Relaxed surfaces of GeAlSbO6 (P42nm)

Miller indices refer to the conventional cell with roughly a = 4.5 Å, c = 8.8 Å. A slab's termination, or an adsorbate's site, needn't be the most stable one. Unless it was free, the lattice is the bulk crystal's, which may come from another functional.

A (110) slab (8 Al, 8 Ge, 48 O and 8 Sb atoms), relaxed in r2SCAN+rVV10:
72
Lattice="6.329 0 0 0 8.8211 0 0 0 26.296" pbc="T T F"
O 0 2.933 7.036
O 0 5.808 7.117
O 0 8.721 7.085
Ge 0 4.377 8.124
Al 0 7.27 8.149
Sb 0 1.405 8.214
O 2.024 1.409 8.312
O 4.305 1.409 8.312
O 1.969 4.29 8.253
O 4.36 4.29 8.253
O 1.964 7.374 8.256
O 4.365 7.374 8.256
Sb 3.165 5.82 8.505
Al 3.165 2.864 8.58
Ge 3.165 8.799 8.591
O 0 5.834 9.524
O 0 2.934 9.555
O 0 8.742 9.619
O 3.165 2.937 10.381
O 3.165 5.837 10.422
O 3.165 8.725 10.381
Al 0 2.892 11.429
O 1.273 4.317 11.537
O 5.056 4.317 11.537
Sb 0 5.833 11.466
Ge 0 8.777 11.457
O 1.197 1.426 11.553
O 5.132 1.426 11.553
O 1.264 7.355 11.558
O 5.065 7.355 11.558
Sb 3.165 1.427 11.679
Ge 3.165 4.369 11.66
Al 3.165 7.296 11.667
O 3.165 5.823 12.813
O 3.165 2.96 12.89
O 3.165 8.725 12.889
O 0 2.96 13.406
O 0 8.725 13.407
O 0 5.823 13.483
Sb 0 1.427 14.617
Ge 0 4.369 14.636
Al 0 7.296 14.629
O 1.967 1.426 14.743
O 4.362 1.426 14.743
O 1.9 7.355 14.738
O 4.429 7.355 14.738
O 1.892 4.317 14.759
O 4.437 4.317 14.759
Sb 3.165 5.833 14.83
Ge 3.165 8.777 14.839
Al 3.165 2.892 14.867
O 0 2.937 15.915
O 0 5.837 15.874
O 0 8.725 15.915
O 3.165 2.934 16.741
O 3.165 8.742 16.677
O 3.165 5.834 16.772
Al 0 2.864 17.716
Ge 0 8.799 17.705
Sb 0 5.82 17.791
O 1.14 1.409 17.984
O 5.189 1.409 17.984
O 1.195 4.29 18.043
O 5.134 4.29 18.043
O 1.201 7.374 18.04
O 5.128 7.374 18.04
Sb 3.165 1.405 18.082
Al 3.165 7.27 18.147
Ge 3.165 4.377 18.172
O 3.165 5.808 19.179
O 3.165 8.721 19.211
O 3.165 2.933 19.26

A (100) slab (6 Al, 6 Ge, 36 O and 6 Sb atoms), relaxed in r2SCAN+rVV10:
54
Lattice="4.4753 0 0 0 8.8211 0 0 0 27.2519" pbc="T T F"
O 0.612 4.306 7.015
O 0.715 7.358 7.016
O 0.71 1.39 7.097
Al 0.136 2.84 8.016
Sb 0.06 5.822 8.02
Ge 0.186 8.809 8.007
O 3.558 1.417 8.8
O 3.473 4.324 8.849
O 3.498 7.355 8.796
O 1.329 2.945 9.416
O 1.336 8.709 9.428
O 1.37 5.837 9.458
Sb 2.281 1.421 10.266
Ge 2.261 4.37 10.266
Al 2.273 7.295 10.263
O 3.162 2.953 11.146
O 3.121 5.834 11.087
O 3.18 8.717 11.14
O 0.933 4.322 11.626
O 0.933 7.352 11.639
O 0.884 1.416 11.672
Al 0.033 2.889 12.504
Sb 0.03 5.831 12.509
Ge 0.035 8.777 12.504
O 3.66 1.416 13.332
O 3.608 4.319 13.39
O 3.614 7.356 13.387
O 1.376 2.945 13.865
O 1.422 5.827 13.92
O 1.37 8.73 13.862
Sb 2.268 1.421 14.743
Ge 2.273 4.366 14.748
Al 2.271 7.3 14.748
O 3.17 2.941 15.613
O 3.122 5.827 15.58
O 3.171 8.732 15.625
O 0.943 4.307 16.112
O 0.925 7.363 16.106
O 0.884 1.423 16.165
Al 0.036 2.884 16.989
Sb 0.043 5.832 16.986
Ge 0.024 8.781 16.986
O 3.608 1.427 17.794
O 3.573 4.299 17.824
O 3.567 7.355 17.836
O 1.235 8.734 18.403
O 1.26 2.945 18.456
O 1.32 5.828 18.451
Sb 2.298 1.411 19.232
Ge 2.423 4.398 19.245
Al 2.373 7.25 19.236
O 2.953 2.947 20.236
O 2.947 5.801 20.155
O 2.849 8.716 20.236

A (110) slab (12 Al, 12 Ge, 72 O and 12 Sb atoms), relaxed in r2SCAN+rVV10 with the first 36 atoms held:
108
Lattice="6.329 0 0 0 8.8211 0 0 0 32.625" pbc="T T F"
O 0 2.942 13.477
O 0 5.826 13.544
O 0 8.725 13.469
Sb 0 1.417 14.73
O 1.978 1.416 14.73
O 4.351 1.416 14.73
Al 3.165 2.886 14.73
O 1.903 4.315 14.73
O 4.426 4.315 14.73
Ge 0 4.365 14.73
Sb 3.165 5.827 14.73
Al 0 7.297 14.73
O 1.911 7.353 14.73
O 4.418 7.353 14.73
Ge 3.165 8.775 14.73
O 0 5.826 15.917
O 0 2.942 15.983
O 0 8.725 15.992
O 3.165 2.942 16.642
O 3.165 8.725 16.634
O 3.165 5.826 16.708
O 1.187 1.416 17.895
Sb 3.165 1.417 17.895
O 5.142 1.416 17.895
Al 0 2.886 17.895
O 1.261 4.315 17.895
O 5.068 4.315 17.895
Ge 3.165 4.365 17.895
Sb 0 5.827 17.895
Al 3.165 7.297 17.895
O 1.253 7.353 17.895
O 5.076 7.353 17.895
Ge 0 8.775 17.895
O 3.165 2.942 19.148
O 3.165 5.826 19.081
O 3.165 8.725 19.156
O 0 2.926 7.073
O 0 8.716 7.121
O 0 5.803 7.156
O 1.97 4.283 8.246
O 4.359 4.283 8.246
Ge 0 4.371 8.163
Al 0 7.265 8.189
O 1.964 7.369 8.249
O 4.365 7.369 8.249
Sb 0 1.4 8.252
O 2.025 1.404 8.306
O 4.304 1.404 8.306
Sb 3.165 5.814 8.477
Al 3.165 2.859 8.553
Ge 3.165 8.793 8.566
O 0 2.929 9.592
O 0 5.828 9.569
O 0 8.738 9.658
O 3.165 2.935 10.354
O 3.165 5.831 10.394
O 3.165 8.717 10.357
Al 0 2.886 11.493
Sb 0 5.829 11.525
Ge 0 8.772 11.518
O 1.201 1.422 11.573
Sb 3.165 1.421 11.637
O 5.128 1.422 11.573
O 1.276 4.31 11.561
O 5.053 4.31 11.561
Ge 3.165 4.363 11.616
Al 3.165 7.291 11.622
O 1.267 7.352 11.579
O 5.062 7.352 11.579
O 3.165 2.952 12.847
O 3.165 5.823 12.76
O 3.165 8.718 12.847
O 0 2.952 19.778
O 0 8.718 19.778
O 0 5.823 19.865
Sb 0 1.421 20.988
Ge 0 4.363 21.009
Al 0 7.291 21.003
O 1.897 7.352 21.046
O 4.432 7.352 21.046
O 1.963 1.422 21.052
O 4.366 1.422 21.052
Al 3.165 2.886 21.132
O 1.889 4.31 21.064
O 4.44 4.31 21.064
Sb 3.165 5.829 21.1
Ge 3.165 8.772 21.107
O 0 5.831 22.231
O 0 2.935 22.271
O 0 8.717 22.269
O 3.165 2.929 23.033
O 3.165 8.738 22.967
O 3.165 5.828 23.056
Al 0 2.859 24.072
Sb 0 5.814 24.148
Ge 0 8.793 24.059
O 1.139 1.404 24.319
O 5.19 1.404 24.319
Sb 3.165 1.4 24.373
O 1.194 4.283 24.379
O 5.135 4.283 24.379
Al 3.165 7.265 24.436
O 1.201 7.369 24.376
O 5.128 7.369 24.376
Ge 3.165 4.371 24.462
O 3.165 5.803 25.469
O 3.165 8.716 25.504
O 3.165 2.926 25.552
